Relaxed structures from a DFT study of these cases:
- a 2-atom Co cluster on monolayer 1T-PtSe2
- a single Co adatom on monolayer 1T-PtSe2
- a 3-atom Co cluster on monolayer 1T-PtSe2
- a 4-atom Co cluster on monolayer 1T-PtSe2
- a 5-atom Co cluster on monolayer 1T-PtSe2
- a 6-atom Co cluster on monolayer 1T-PtSe2

They can include metastable forms and reference structures, such as a clean host or a free molecule. Learned potentials proposed many of the starting structures, and made any amorphous part.

A slab (Co4Pt16Se32, net moment 8 μB), relaxed in r2SCAN+rVV10:
52
Lattice="14.7368 0 0 7.3684 12.7624 0 0 0 21.2" pbc="T T F"
Se 7.359 2.148 1.905
Se 11.048 2.087 1.944
Se 3.665 2.151 1.908
Se 5.472 5.349 1.922
Se 9.133 5.312 1.901
Se 12.899 5.287 1.901
Se 16.632 5.31 1.934
Se 14.754 2.07 1.971
Se 7.28 8.482 1.966
Se 14.692 8.539 2.038
Se 18.382 8.518 2.032
Se 16.576 11.661 2.029
Se 20.279 11.678 2.029
Se 11.051 8.588 2.107
Se 9.257 11.618 2.141
Se 12.889 11.681 2.071
Pt 5.519 3.217 3.226
Pt 9.197 3.19 3.242
Pt 11.042 6.332 3.231
Pt 7.371 0.038 3.309
Pt 3.705 0.067 3.346
Pt 1.846 3.187 3.272
Pt 12.896 3.16 3.252
Pt 14.723 6.342 3.256
Pt 3.686 6.374 3.323
Pt 7.315 6.369 3.275
Pt 18.422 12.754 3.324
Pt 9.175 9.499 3.442
Pt 16.57 9.562 3.391
Pt 20.25 9.559 3.354
Pt 7.381 12.737 3.363
Pt 12.904 9.609 3.459
Se 9.214 1.099 4.616
Se 12.889 1.073 4.632
Se 5.562 1.169 4.613
Se 3.692 4.237 4.602
Se 7.356 4.244 4.576
Se 11.048 4.222 4.555
Se 14.729 4.232 4.581
Se 12.862 7.329 4.608
Se 1.844 1.102 4.652
Se 9.275 7.312 4.715
Se 5.517 7.424 4.665
Se 16.473 7.423 4.707
Se 7.346 10.603 4.709
Se 18.425 10.642 4.69
Se 14.796 10.718 4.765
Se 11.392 10.996 5.079
Co 10.641 8.961 5.716
Co 13.114 10.024 6.322
Co 14.775 8.312 6.378
Co 12.495 7.895 6.812

A slab (Co4Pt16Se32, net moment 8 μB), relaxed in r2SCAN+rVV10:
52
Lattice="14.7368 0 0 7.3684 12.7624 0 0 0 21.2" pbc="T T F"
Se 7.454 8.455 1.822
Se 20.404 11.621 1.836
Se 9.241 5.269 1.94
Se 11.065 8.453 1.895
Se 18.453 8.495 1.911
Se 9.245 11.707 1.933
Se 3.676 2.128 2.027
Se 14.726 2.138 2.01
Se 5.5 5.319 1.963
Se 12.927 5.294 2.021
Se 16.567 5.335 2.021
Se 14.691 8.503 1.97
Se 12.928 11.711 2.047
Se 7.367 2.111 2.115
Se 10.999 2.092 2.13
Se 16.566 11.795 2.117
Pt 7.387 6.374 3.225
Pt 5.623 9.52 3.167
Pt 9.238 9.547 3.209
Pt 16.564 9.567 3.22
Pt 16.567 3.201 3.343
Pt 3.702 6.407 3.306
Pt 11.056 6.357 3.283
Pt 12.86 9.54 3.301
Pt 7.386 12.739 3.274
Pt 11.026 12.747 3.341
Pt 5.505 3.229 3.35
Pt 9.19 3.212 3.423
Pt 12.893 3.182 3.367
Pt 14.721 6.394 3.351
Pt 18.499 12.716 3.352
Pt 7.339 0.025 3.481
Se 7.412 10.587 4.543
Se 1.811 1.054 4.649
Se 9.207 7.44 4.555
Se 12.856 7.435 4.642
Se 5.582 7.454 4.566
Se 11.015 10.595 4.619
Se 12.937 1.022 4.652
Se 5.409 1.131 4.742
Se 3.663 4.298 4.663
Se 7.331 4.338 4.665
Se 11.062 4.278 4.688
Se 14.74 4.265 4.679
Se 16.601 7.514 4.663
Se 18.624 10.566 4.693
Se 14.682 10.605 4.755
Se 8.859 1.297 5.104
Co 16.712 9.801 5.811
Co 17.522 12.277 5.791
Co 7.002 0.776 6.407
Co 15.526 11.57 6.868

A slab (Co4Pt16Se32, net moment 6 μB), relaxed in r2SCAN+rVV10:
52
Lattice="14.7368 0 0 7.3684 12.7624 0 0 0 21.2" pbc="T T F"
Se 3.693 2.106 1.923
Se 16.574 5.528 1.866
Se 18.415 8.563 1.916
Se 16.591 11.701 1.947
Se 20.208 11.681 1.917
Se 7.402 2.115 2.002
Se 14.703 2.073 1.97
Se 11.062 2.158 2.023
Se 5.536 5.349 1.98
Se 7.411 8.509 2.03
Se 14.7 8.51 2.034
Se 9.169 11.66 1.999
Se 12.943 11.671 1.992
Se 9.234 5.327 2.05
Se 12.914 5.32 2.067
Se 11.06 8.526 2.093
Pt 16.578 3.254 3.1
Pt 11.046 -0.001 3.291
Pt 5.526 3.192 3.295
Pt 7.372 6.388 3.349
Pt 18.423 6.459 3.265
Pt 16.583 9.588 3.285
Pt 20.253 9.573 3.28
Pt 14.778 12.746 3.32
Pt 22.049 12.714 3.303
Pt 11.018 12.76 3.269
Pt 9.223 3.191 3.359
Pt 12.912 3.169 3.36
Pt 11.068 6.383 3.394
Pt 14.763 6.404 3.364
Pt 9.198 9.578 3.401
Pt 12.91 9.588 3.399
Se 12.877 1.033 4.647
Se 14.855 4.188 4.637
Se 3.616 4.283 4.572
Se 5.516 7.464 4.639
Se 16.61 7.488 4.641
Se 18.423 10.637 4.602
Se 5.524 1.018 4.653
Se 9.229 1.053 4.66
Se 7.347 4.248 4.663
Se 11.07 4.244 4.701
Se 9.206 7.436 4.713
Se 12.914 7.443 4.728
Se 7.308 10.613 4.664
Se 14.781 10.644 4.671
Se 11.066 10.707 4.734
Se 1.709 0.775 4.861
Co 2.097 2.857 5.695
Co 3.681 0.335 5.99
Co 4.489 2.625 6.036
Co 2.986 1.844 7.588

A slab (Co4Pt16Se32, net moment 10 μB), relaxed in r2SCAN+rVV10:
52
Lattice="14.7368 0 0 7.3684 12.7624 0 0 0 21.2" pbc="T T F"
Se 7.397 7.702 1.28
Se 18.358 8.469 1.807
Pt 6.013 9.578 1.845
Se 11.008 8.557 1.937
Pt 8.72 9.579 1.935
Se 5.475 5.18 2.021
Se 9.242 5.212 2.014
Se 16.558 5.323 1.98
Se 12.858 5.36 1.99
Se 14.697 8.54 1.958
Se 20.317 11.952 1.984
Se 3.686 2.106 2.107
Se 7.361 2.103 2.129
Se 11.049 2.135 2.062
Se 14.739 2.163 2.058
Se 16.579 11.748 2.076
Se 12.872 11.751 2.102
Se 9.207 11.925 2.051
Pt 7.369 6.203 3.302
Pt 3.676 6.349 3.302
Pt 11.001 6.417 3.321
Pt 14.708 6.413 3.296
Pt 16.556 9.588 3.313
Pt 11.037 0.047 3.439
Pt 9.221 3.161 3.427
Pt 12.884 3.245 3.357
Pt 16.58 3.232 3.378
Pt 12.863 9.601 3.351
Pt 14.733 12.756 3.446
Pt 3.699 0.018 3.489
Pt 14.783 0.115 3.496
Pt 5.518 3.149 3.453
Co 19.223 8.875 3.958
Co 7.106 8.867 4.072
Co 20.367 10.933 4.174
Co 9.373 9.57 4.424
Se 16.573 7.449 4.628
Se 12.854 7.465 4.628
Se 3.664 4.279 4.716
Se 11.062 4.304 4.689
Se 14.722 4.322 4.664
Se 14.734 10.584 4.691
Se 5.557 1.059 4.82
Se 9.193 1.069 4.794
Se 1.888 1.167 4.796
Se 12.868 1.164 4.778
Se 7.384 4.183 4.788
Se 9.154 7.235 4.833
Se 5.611 7.091 4.906
Se 11.33 10.75 4.946
Se 18.165 10.761 4.954
Se 7.636 10.974 5.293

A slab (Co4Pt16Se32, net moment 4 μB), relaxed in PBEsol:
52
Lattice="14.8016 0 0 7.4008 12.8186 0 0 0 21.2933" pbc="T T F"
Pt 12.945 9.613 1.667
Se 10.837 8.394 1.795
Se 15.059 8.398 1.796
Se 12.952 12.05 1.796
Se 3.673 2.174 2.023
Se 7.427 2.172 2.024
Se 5.55 5.342 1.961
Se 9.231 5.299 2.023
Se 16.671 5.301 2.024
Se 7.355 8.552 2.025
Se 18.548 8.551 2.025
Se 11.114 2.129 2.11
Se 14.79 2.129 2.109
Se 12.951 5.37 2.134
Se 9.278 11.735 2.135
Se 16.627 11.737 2.135
Se 20.353 11.765 2.11
Pt 5.55 3.223 3.306
Pt 3.716 6.401 3.308
Pt 7.385 6.401 3.306
Pt 3.715 0.055 3.377
Pt 7.387 0.054 3.381
Pt 1.849 3.204 3.376
Pt 9.252 3.204 3.375
Pt 12.952 3.209 3.411
Pt 11.045 6.392 3.379
Pt 14.855 6.393 3.379
Pt 5.551 9.616 3.377
Pt 9.211 9.575 3.381
Pt 16.693 9.576 3.38
Pt 7.406 12.816 3.411
Pt 18.499 12.816 3.411
Co 11.718 8.897 3.879
Co 14.188 8.901 3.878
Co 12.948 11.039 3.879
Se 3.723 4.286 4.62
Se 7.378 4.286 4.619
Se 5.551 7.453 4.62
Se 1.856 1.079 4.7
Se 5.55 1.13 4.667
Se 9.248 1.079 4.701
Se 12.952 1.068 4.703
Se 11.09 4.27 4.7
Se 14.813 4.271 4.7
Se 9.198 7.447 4.667
Se 16.702 7.448 4.667
Se 7.395 10.673 4.701
Se 18.51 10.674 4.702
Se 12.954 7.329 5.039
Se 10.976 10.753 5.042
Se 14.93 10.757 5.037
Co 12.954 9.612 5.722

A slab (Co4Pt16Se32, net moment 6 μB), relaxed in rev-vdW-DF2:
52
Lattice="14.8747 0 0 7.4374 12.8819 0 0 0 21.3984" pbc="T T F"
Se 11.148 2.102 1.948
Se 9.191 5.327 1.88
Se 13.034 5.325 1.884
Se 16.84 5.34 1.914
Se 7.346 8.557 1.941
Se 3.738 2.099 2.003
Se 14.903 2.087 1.986
Se 7.401 2.154 1.96
Se 5.55 5.395 1.995
Se 11.169 8.616 2.014
Se 14.912 8.597 1.978
Se 18.58 8.587 2.035
Se 16.704 11.777 2.047
Se 20.482 11.788 2.033
Se 9.396 11.778 2.208
Se 12.93 11.757 2.247
Pt 11.13 6.373 3.197
Pt 14.913 6.384 3.218
Pt 1.873 3.215 3.289
Pt 5.583 3.245 3.307
Pt 9.28 3.205 3.254
Pt 13.019 3.188 3.255
Pt 3.734 6.436 3.347
Pt 7.418 6.44 3.29
Pt 18.593 12.867 3.325
Pt 7.427 0.026 3.384
Pt 13.017 9.549 3.411
Pt 9.296 9.587 3.363
Pt 16.733 9.644 3.384
Pt 5.584 9.653 3.359
Pt 7.454 12.862 3.387
Pt 3.725 0.06 3.573
Se 11.147 4.265 4.547
Se 9.319 1.105 4.64
Se 13 1.082 4.637
Se 3.716 4.285 4.649
Se 7.46 4.304 4.619
Se 14.874 4.278 4.572
Se 13.01 7.331 4.591
Se 1.79 1.176 4.734
Se 5.648 1.185 4.73
Se 5.594 7.506 4.685
Se 9.403 7.46 4.694
Se 16.636 7.491 4.718
Se 7.456 10.684 4.695
Se 18.604 10.738 4.696
Se 14.944 10.795 4.84
Co 11.117 9.319 5.083
Se 11.039 11.457 5.659
Co 14.735 8.65 6.036
Co 13.021 10.331 6.003
Co 12.652 8.204 6.686

A slab (Co4Pt16Se32, net moment 5.5 μB), relaxed in PBEsol:
52
Lattice="14.8016 0 0 7.4008 12.8186 0 0 0 21.2933" pbc="T T F"
Se 14.71 2.102 1.941
Se 3.765 2.175 1.867
Se 9.174 11.686 1.939
Se 16.635 5.506 1.983
Se 18.494 8.592 1.995
Se 13.084 11.655 1.982
Se 16.689 11.721 1.994
Se 20.268 11.702 1.952
Se 7.431 2.119 2.067
Se 11.101 2.167 2.084
Se 5.55 5.377 2.065
Se 9.272 5.352 2.136
Se 7.429 8.532 2.085
Se 14.761 8.52 2.146
Se 12.974 5.351 2.165
Se 11.119 8.561 2.166
Pt 16.653 3.22 3.081
Pt 11.113 12.812 3.08
Pt 22.133 12.778 3.237
Pt 5.539 3.199 3.334
Pt 18.499 6.48 3.325
Pt 16.659 9.618 3.332
Pt 20.341 9.613 3.312
Pt 14.861 12.78 3.325
Pt 18.496 12.81 3.313
Pt 9.257 3.201 3.402
Pt 12.963 3.176 3.392
Pt 7.401 6.416 3.4
Pt 9.232 9.64 3.396
Pt 11.114 6.417 3.451
Pt 14.826 6.419 3.457
Pt 12.972 9.631 3.453
Se 1.797 1.033 4.491
Se 5.511 0.955 4.622
Se 12.951 1.02 4.619
Se 3.586 4.294 4.623
Se 7.357 10.706 4.62
Se 18.507 10.684 4.611
Se 9.269 1.046 4.658
Se 14.938 4.152 4.663
Se 7.366 4.253 4.677
Se 11.117 4.254 4.716
Se 5.541 7.504 4.658
Se 9.242 7.499 4.716
Se 16.688 7.52 4.682
Se 14.855 10.691 4.682
Se 11.068 10.861 4.664
Se 12.958 7.482 4.773
Co 3.55 0.304 5.695
Co 2.044 2.911 5.696
Co 4.479 2.583 5.827
Co 3.08 1.772 7.288

A slab (Co4Pt16Se32, net moment 6 μB), relaxed in rev-vdW-DF2:
52
Lattice="14.8747 0 0 7.4374 12.8819 0 0 0 21.3984" pbc="T T F"
Se 3.769 2.175 1.948
Se 18.585 8.638 1.941
Se 16.769 11.785 1.949
Se 20.387 11.775 1.92
Se 14.823 2.122 1.967
Se 11.157 2.18 2.048
Se 5.579 5.384 2.048
Se 16.721 5.5 1.968
Se 7.47 8.575 2.046
Se 13.109 11.74 1.981
Se 9.247 11.769 1.96
Se 7.449 2.141 2.06
Se 9.317 5.377 2.099
Se 13.036 5.372 2.126
Se 11.168 8.602 2.129
Se 14.837 8.566 2.09
Pt 16.737 3.245 3.184
Pt 11.166 12.877 3.193
Pt 18.592 6.511 3.314
Pt 16.742 9.668 3.315
Pt 20.443 9.662 3.298
Pt 14.929 12.848 3.325
Pt 22.251 12.843 3.271
Pt 18.588 12.874 3.305
Pt 5.566 3.217 3.398
Pt 9.303 3.22 3.405
Pt 13.024 3.195 3.398
Pt 7.439 6.447 3.397
Pt 11.168 6.446 3.443
Pt 14.898 6.452 3.441
Pt 9.278 9.682 3.403
Pt 13.036 9.675 3.442
Se 18.597 10.736 4.625
Se 5.576 0.939 4.748
Se 1.766 0.991 4.669
Se 9.314 1.048 4.682
Se 13.005 1.027 4.66
Se 14.972 4.206 4.729
Se 7.422 4.289 4.724
Se 11.17 4.278 4.747
Se 3.608 4.354 4.729
Se 5.564 7.543 4.674
Se 9.287 7.531 4.743
Se 16.771 7.562 4.696
Se 7.386 10.744 4.661
Se 14.932 10.74 4.702
Se 11.133 10.857 4.738
Se 13.027 7.52 4.787
Co 2.031 2.934 5.827
Co 3.58 0.263 5.858
Co 4.482 2.58 5.926
Co 3.102 1.793 7.431

A slab (Co5Pt16Se32, net moment 9 μB), relaxed in r2SCAN+rVV10:
53
Lattice="14.7368 0 0 7.3684 12.7624 0 0 0 21.2" pbc="T T F"
Se 5.515 5.47 1.883
Se 18.407 8.539 1.919
Se 7.36 8.569 1.925
Se 9.017 11.637 1.876
Se 16.66 11.669 1.923
Se 20.243 11.703 1.947
Se 3.711 2.138 2.011
Se 7.384 2.107 2.007
Se 11.043 2.152 2.05
Se 9.212 5.295 2.019
Se 12.892 5.311 2.039
Se 16.58 5.287 2.038
Se 11.044 8.517 2.018
Se 14.711 8.493 2.013
Se 12.936 11.683 1.975
Se 14.75 2.136 2.058
Pt 5.551 3.266 3.218
Pt 11.029 12.72 3.174
Pt 11.062 -0.001 3.33
Pt 7.353 6.429 3.273
Pt 11.043 6.386 3.348
Pt 18.426 6.432 3.289
Pt 9.165 9.583 3.307
Pt 12.905 9.573 3.344
Pt 16.581 9.563 3.291
Pt 20.241 9.587 3.259
Pt 14.787 12.712 3.289
Pt 22.04 12.737 3.324
Pt 1.881 3.173 3.406
Pt 9.206 3.183 3.376
Pt 12.897 3.194 3.378
Pt 14.74 6.375 3.353
Se 5.523 7.492 4.597
Se 9.184 7.46 4.645
Se 7.319 10.616 4.631
Se 14.771 10.61 4.644
Se 18.416 10.623 4.617
Se 11.015 10.652 4.647
Se 1.852 0.947 4.693
Se 9.159 1.071 4.726
Se 12.877 1.059 4.696
Se 3.745 4.334 4.744
Se 7.374 4.314 4.704
Se 11.052 4.267 4.694
Se 14.75 4.255 4.705
Se 12.892 7.442 4.675
Se 16.59 7.458 4.654
Se 5.742 0.847 4.893
Co 3.788 0.024 5.835
Co 5.556 3.145 5.82
Co 3.193 2.397 6.056
Co 7.379 1.829 6.418
Co 5.054 1.45 7.296

A slab (Co5Pt16Se32, net moment 11 μB), relaxed in r2SCAN+rVV10:
53
Lattice="14.7368 0 0 7.3684 12.7624 0 0 0 21.2" pbc="T T F"
Se 5.408 5.249 1.931
Se 9.216 5.237 1.871
Se 7.311 8.537 1.86
Se 11.109 8.513 1.859
Se 9.197 11.959 1.88
Se 3.686 2.136 1.977
Se 14.775 2.083 1.983
Se 13.018 5.254 1.969
Se 16.591 5.313 1.99
Se 7.379 2.121 2.068
Se 11.046 2.132 2.093
Se 14.74 8.518 2.071
Se 18.423 8.521 2.07
Se 12.902 11.697 2.052
Se 16.585 11.702 2.083
Se 20.258 11.7 2.081
Pt 7.344 6.364 3.116
Pt 11.082 6.351 3.148
Pt 9.207 9.624 3.059
Pt 3.674 0.046 3.336
Pt 1.846 3.193 3.307
Pt 5.496 3.185 3.347
Pt 18.407 6.36 3.349
Pt 11.059 0.005 3.414
Pt 14.746 0.034 3.376
Pt 9.204 3.211 3.386
Pt 12.939 3.171 3.358
Pt 14.775 6.364 3.36
Pt 5.549 9.559 3.374
Pt 12.872 9.559 3.352
Pt 16.582 9.572 3.403
Pt 14.734 12.76 3.397
Se 9.227 7.312 4.423
Se 7.458 10.584 4.638
Se 10.944 10.59 4.609
Se 1.851 1.105 4.672
Se 5.516 1.068 4.708
Se 9.205 1.082 4.73
Se 12.908 1.07 4.737
Se 3.661 4.24 4.663
Se 14.772 4.232 4.667
Se 7.337 4.351 4.664
Se 11.007 4.358 4.705
Se 5.59 7.403 4.664
Se 12.778 7.425 4.665
Se 16.592 7.435 4.718
Se 14.71 10.622 4.717
Se 18.441 10.627 4.729
Co 9.16 9.224 5.762
Co 7.586 6.563 5.94
Co 9.799 5.879 6.373
Co 11.01 7.936 6.467
Co 8.947 7.721 7.52

A slab (Co5Pt16Se32, net moment 11 μB), relaxed in r2SCAN+rVV10:
53
Lattice="14.7368 0 0 7.3684 12.7624 0 0 0 21.2" pbc="T T F"
Se 5.297 5.198 1.807
Se 3.65 2.103 1.914
Se 14.681 2.154 1.938
Se 12.933 5.267 1.933
Se 16.556 5.319 1.897
Se 9.166 11.857 1.893
Se 7.382 2.136 2.011
Se 9.237 5.341 2.039
Se 7.395 8.479 2.04
Se 11.084 8.487 2.022
Se 14.736 8.542 2.014
Se 18.451 8.521 2.035
Se 12.882 11.694 2.025
Se 16.585 11.705 2.037
Se 11.031 2.125 2.053
Se 20.255 11.682 2.054
Pt 16.549 3.197 3.223
Pt 7.271 6.298 3.167
Pt 9.246 9.605 3.245
Pt 3.652 0.032 3.304
Pt 7.36 0.008 3.344
Pt 14.72 0.068 3.309
Pt 5.463 3.174 3.261
Pt 12.896 3.187 3.342
Pt 18.362 6.339 3.269
Pt 11.128 6.375 3.336
Pt 14.752 6.379 3.274
Pt 9.206 3.203 3.37
Pt 5.559 9.549 3.407
Pt 12.908 9.566 3.366
Pt 16.589 9.574 3.352
Pt 18.417 12.761 3.378
Se 1.827 1.12 4.61
Se 5.503 1.078 4.646
Se 3.629 4.223 4.579
Se 14.757 4.264 4.603
Se 16.575 7.429 4.646
Se 9.193 1.062 4.69
Se 12.891 1.077 4.695
Se 7.31 4.231 4.668
Se 11.017 4.28 4.727
Se 5.515 7.336 4.698
Se 12.972 7.427 4.661
Se 14.75 10.647 4.679
Se 18.425 10.626 4.701
Se 7.473 10.698 4.697
Se 11.042 10.681 4.682
Se 9.613 7.428 4.99
Co 7.537 6.427 5.713
Co 9.232 9.517 5.911
Co 6.903 8.786 6.056
Co 9.53 5.467 6.448
Co 8.648 7.65 7.337

A slab (Co5Pt16Se32, net moment 11 μB), relaxed in r2SCAN+rVV10:
53
Lattice="14.7368 0 0 7.3684 12.7624 0 0 0 21.2" pbc="T T F"
Se 12.86 11.954 1.834
Se 3.674 2.179 1.925
Se 5.526 5.343 1.945
Se 9.225 11.756 1.948
Se 11.059 2.137 2.034
Se 14.716 2.139 2.015
Se 7.377 2.151 1.966
Se 9.212 5.332 2.013
Se 16.584 5.325 1.975
Se 11.099 8.448 2.011
Se 7.366 8.485 1.98
Se 18.41 8.515 1.991
Se 16.557 11.686 1.996
Se 20.257 11.699 1.991
Se 12.934 5.309 2.116
Se 14.724 8.405 2.065
Pt 12.918 9.678 3.113
Pt 0.002 0 3.312
Pt 7.342 0.046 3.291
Pt 3.678 0.102 3.274
Pt 5.521 3.219 3.267
Pt 9.192 3.192 3.34
Pt 16.578 3.199 3.306
Pt 3.687 6.388 3.303
Pt 7.343 6.37 3.322
Pt 16.577 9.543 3.331
Pt 5.526 9.568 3.309
Pt 9.214 9.572 3.269
Pt 18.409 12.75 3.326
Pt 12.912 3.163 3.397
Pt 14.782 6.326 3.435
Pt 11.061 6.352 3.395
Se 1.831 1.083 4.645
Se 5.518 1.121 4.616
Se 7.34 4.25 4.646
Se 3.691 4.26 4.616
Se 5.516 7.446 4.643
Se 7.39 10.626 4.609
Se 14.707 10.645 4.601
Se 18.424 10.627 4.643
Se 11.037 10.706 4.589
Se 12.893 1.008 4.674
Se 9.195 1.052 4.654
Se 11.027 4.173 4.739
Se 14.78 4.173 4.731
Se 16.626 7.438 4.686
Se 9.177 7.457 4.663
Se 12.946 7.139 5.077
Co 12.895 9.447 5.712
Co 11.12 6.061 6.172
Co 10.813 9.763 6.789
Co 9.661 7.706 6.97
Co 11.994 7.908 7.322

A slab (Co5Pt16Se32, net moment 10.5 μB), relaxed in r2SCAN+rVV10:
53
Lattice="14.7368 0 0 7.3684 12.7624 0 0 0 21.2" pbc="T T F"
Se 5.401 5.237 1.926
Se 13.106 5.189 1.878
Se 9.208 5.255 1.862
Se 7.307 8.558 1.854
Se 11.092 8.556 1.859
Se 3.7 2.124 2.024
Se 14.725 2.13 2.028
Se 16.587 5.3 1.975
Se 14.742 8.51 2.048
Se 18.41 8.512 2.05
Se 9.217 11.842 1.97
Se 7.375 2.128 2.076
Se 11.05 2.128 2.08
Se 12.906 11.711 2.068
Se 16.58 11.705 2.083
Se 20.26 11.707 2.078
Pt 11.106 6.347 3.057
Pt 7.335 6.368 3.105
Pt 9.204 9.618 3.139
Pt 1.845 3.19 3.327
Pt 14.771 6.344 3.331
Pt 18.398 6.353 3.338
Pt 12.874 9.566 3.349
Pt 3.688 0.027 3.38
Pt 7.371 0.007 3.408
Pt 11.055 0.006 3.41
Pt 14.743 0.029 3.385
Pt 5.505 3.194 3.367
Pt 9.211 3.223 3.372
Pt 12.929 3.19 3.373
Pt 5.535 9.562 3.357
Pt 16.576 9.566 3.391
Se 9.104 7.528 4.41
Se 11.057 4.367 4.638
Se 5.589 7.383 4.642
Se 12.807 7.38 4.613
Se 1.847 1.089 4.692
Se 5.528 1.076 4.732
Se 9.213 1.091 4.731
Se 12.897 1.073 4.74
Se 3.66 4.249 4.671
Se 14.77 4.247 4.676
Se 7.372 4.351 4.667
Se 16.577 7.429 4.701
Se 7.429 10.544 4.671
Se 10.98 10.545 4.663
Se 14.715 10.618 4.712
Se 18.435 10.619 4.716
Co 10.731 6.546 5.751
Co 7.62 6.533 5.952
Co 8.117 8.8 6.345
Co 10.541 8.796 6.46
Co 9.291 7.17 7.507

A slab (Co5Pt16Se32, net moment 11 μB), relaxed in r2SCAN+rVV10:
53
Lattice="14.7368 0 0 7.3684 12.7624 0 0 0 21.2" pbc="T T F"
Se 4.38 2.529 1.352
Pt 3.412 0.423 1.91
Se 14.502 1.996 1.857
Pt 2.072 2.744 1.911
Se 16.56 5.296 1.924
Se 8.979 11.561 1.857
Se 20.047 11.574 1.864
Se 12.867 11.693 1.924
Se 7.508 2.15 2.011
Se 11.047 2.129 2.03
Se 5.616 5.427 2.011
Se 18.347 8.446 1.979
Se 7.367 8.503 2.03
Se 14.66 8.464 2.038
Se 16.488 11.666 1.979
Se 9.251 5.341 2.114
Se 12.862 5.289 2.122
Se 11.012 8.495 2.122
Pt 21.919 12.655 3.193
Pt 7.358 0.028 3.339
Pt 5.733 3.31 3.321
Pt 3.703 6.359 3.34
Pt 16.521 9.538 3.323
Pt 20.192 9.532 3.296
Pt 18.351 12.72 3.295
Pt 9.269 3.203 3.418
Pt 12.86 3.155 3.418
Pt 14.712 6.335 3.409
Pt 7.408 6.425 3.418
Pt 9.162 9.559 3.418
Pt 12.842 9.574 3.409
Pt 11.06 6.385 3.469
Co 3.367 1.943 4.106
Co 15.551 2.091 4.148
Co 16.648 4.32 4.085
Co 12.066 12.258 4.085
Co 9.587 12.421 4.148
Se 18.359 10.6 4.621
Se 9.225 1.041 4.692
Se 12.838 0.972 4.668
Se 16.585 7.408 4.674
Se 5.514 7.469 4.692
Se 7.261 10.632 4.668
Se 14.708 10.659 4.674
Se 11.065 4.249 4.794
Se 7.489 4.324 4.783
Se 9.212 7.459 4.794
Se 12.912 7.454 4.771
Se 5.78 1.357 4.909
Se 4.065 4.327 4.909
Se 14.514 4.264 4.978
Se 10.949 10.438 4.978
Se 1.98 1.142 5.921

A slab (Co5Pt16Se32, net moment 6 μB), relaxed in PBEsol:
53
Lattice="14.8016 0 0 7.4008 12.8186 0 0 0 21.2933" pbc="T T F"
Se 9.265 5.183 1.732
Se 11.249 8.612 1.734
Se 7.251 8.633 1.792
Se 5.282 5.225 1.951
Se 13.159 5.22 1.98
Se 9.219 12.043 1.951
Se 3.682 2.146 2.115
Se 7.38 2.114 2.108
Se 14.779 2.182 2.126
Se 16.597 5.336 2.123
Se 12.961 11.778 2.11
Se 11.151 2.111 2.155
Se 14.848 8.515 2.159
Se 18.507 8.525 2.212
Se 16.678 11.733 2.194
Se 20.374 11.755 2.212
Pt 7.316 6.34 2.891
Pt 11.155 6.38 2.933
Pt 9.268 9.724 2.889
Pt 9.257 3.226 3.328
Pt 12.937 9.598 3.332
Pt 3.682 0.037 3.398
Pt 7.399 0.002 3.439
Pt 14.813 0.073 3.448
Pt 5.509 3.204 3.396
Pt 16.635 3.214 3.414
Pt 18.442 6.362 3.445
Pt 12.971 3.219 3.458
Pt 14.798 6.384 3.459
Pt 5.61 9.579 3.458
Pt 16.662 9.601 3.496
Pt 18.518 12.815 3.493
Se 9.238 7.489 3.99
Se 7.442 4.386 4.549
Se 11.027 4.49 4.597
Se 12.727 7.431 4.598
Se 11.025 10.591 4.553
Se 1.87 1.107 4.733
Se 5.549 1.071 4.731
Se 9.242 1.12 4.723
Se 3.676 4.238 4.733
Se 5.758 7.314 4.662
Se 7.646 10.583 4.667
Se 14.753 10.666 4.726
Se 12.955 1.087 4.793
Se 14.809 4.268 4.76
Se 16.637 7.462 4.794
Se 18.552 10.654 4.787
Co 7.847 6.474 5.494
Co 9.421 9.201 5.489
Co 10.516 6.737 5.599
Co 7.167 8.676 5.927
Co 8.942 7.661 7.034

A slab (Co5Pt16Se32, net moment 8.5 μB), relaxed in rev-vdW-DF2:
53
Lattice="14.8747 0 0 7.4374 12.8819 0 0 0 21.3984" pbc="T T F"
Se 13.294 5.208 1.7
Se 9.238 5.322 1.843
Se 11.172 8.659 1.837
Se 14.901 2.154 1.894
Se 5.428 5.253 1.884
Se 16.743 5.341 1.896
Se 9.32 11.999 1.877
Se 3.762 2.122 2.015
Se 11.134 2.153 1.977
Se 14.863 8.604 1.977
Se 18.572 8.625 2.027
Se 16.694 11.83 2.046
Se 20.407 11.808 2.024
Se 7.416 2.147 2.067
Se 7.346 8.637 2.063
Se 13.003 11.825 2.069
Pt 11.312 6.352 2.879
Pt 13.06 3.218 3.228
Pt 7.326 6.352 3.198
Pt 14.901 6.403 3.23
Pt 9.319 9.801 3.182
Pt 11.129 0.024 3.346
Pt 14.866 0.027 3.27
Pt 1.868 3.215 3.251
Pt 9.291 3.254 3.321
Pt 18.568 6.435 3.276
Pt 12.984 9.646 3.321
Pt 16.701 9.672 3.35
Pt 3.704 0.016 3.377
Pt 7.417 0.011 3.403
Pt 5.556 3.222 3.379
Pt 20.362 9.715 3.412
Co 9.447 7.429 3.912
Se 11.197 4.403 4.524
Se 12.943 7.423 4.524
Se 1.819 1.104 4.628
Se 13.017 1.103 4.629
Se 3.671 4.312 4.63
Se 14.894 4.282 4.565
Se 16.71 7.497 4.633
Co 7.494 8.56 4.644
Se 5.561 1.08 4.744
Se 9.299 1.122 4.689
Se 7.49 4.353 4.721
Se 11.127 10.65 4.721
Se 14.832 10.708 4.689
Se 18.503 10.789 4.731
Se 5.529 7.427 4.835
Se 7.482 10.826 4.828
Co 10.852 6.621 5.487
Co 8.327 6.6 5.713
Co 9.622 8.83 5.697
Se 9.759 7.27 7.412
